Relaxed structures from a DFT study of a free-standing (001) film of 8 cation layers cut from monoclinic (P21/c) HfO2; bare

They can include metastable forms, forms that only their symmetry keeps from distorting, and reference structures, such as a clean host or a free molecule. Many lattices were held, and may come from another functional. Learned potentials proposed many of the starting structures, and made any amorphous part.

A film (16 Hf and 32 O atoms), relaxed in r2SCAN+rVV10:
48
Lattice="5.0868 0 0 0 5.1829 0 0 0 34.4" pbc="T T F"
O 4.045 1.521 7.017
O 1.254 4.178 7.376
Hf 2.825 0.243 7.928
Hf 0.086 2.768 8.177
O 1.598 1.556 8.671
O 3.593 3.874 9.083
O 3.966 1.207 9.577
O 0.808 3.497 10.117
Hf 2.492 2.37 10.484
Hf 4.73 4.957 10.876
O 1.299 0.916 11.235
O 3.15 3.87 11.818
O 3.622 1.35 12.132
O 0.371 4.299 12.781
Hf 2.079 0.226 13.086
Hf 4.285 2.807 13.506
O 0.901 1.714 13.808
O 2.719 3.918 14.468
O 3.212 1.251 14.718
O 5.019 3.452 15.408
Hf 1.652 2.37 15.688
Hf 3.853 4.964 16.113
O 0.486 0.858 16.392
O 2.289 3.846 17.084
O 2.787 1.333 17.316
O 4.59 4.322 18.009
Hf 1.223 0.216 18.288
Hf 3.424 2.809 18.713
O 0.058 1.728 18.992
O 1.864 3.929 19.682
O 2.357 1.261 19.932
O 4.175 3.465 20.593
Hf 0.791 2.373 20.894
Hf 2.997 4.954 21.315
O 4.706 0.882 21.619
O 1.454 3.831 22.268
O 1.926 1.311 22.582
O 3.777 4.265 23.166
Hf 0.346 0.224 23.525
Hf 2.583 2.811 23.916
O 4.268 1.684 24.283
O 1.111 3.975 24.823
O 1.484 1.308 25.317
O 3.478 3.625 25.729
Hf 4.991 2.414 26.223
Hf 2.252 4.939 26.472
O 3.823 1.003 27.024
O 1.031 3.661 27.383
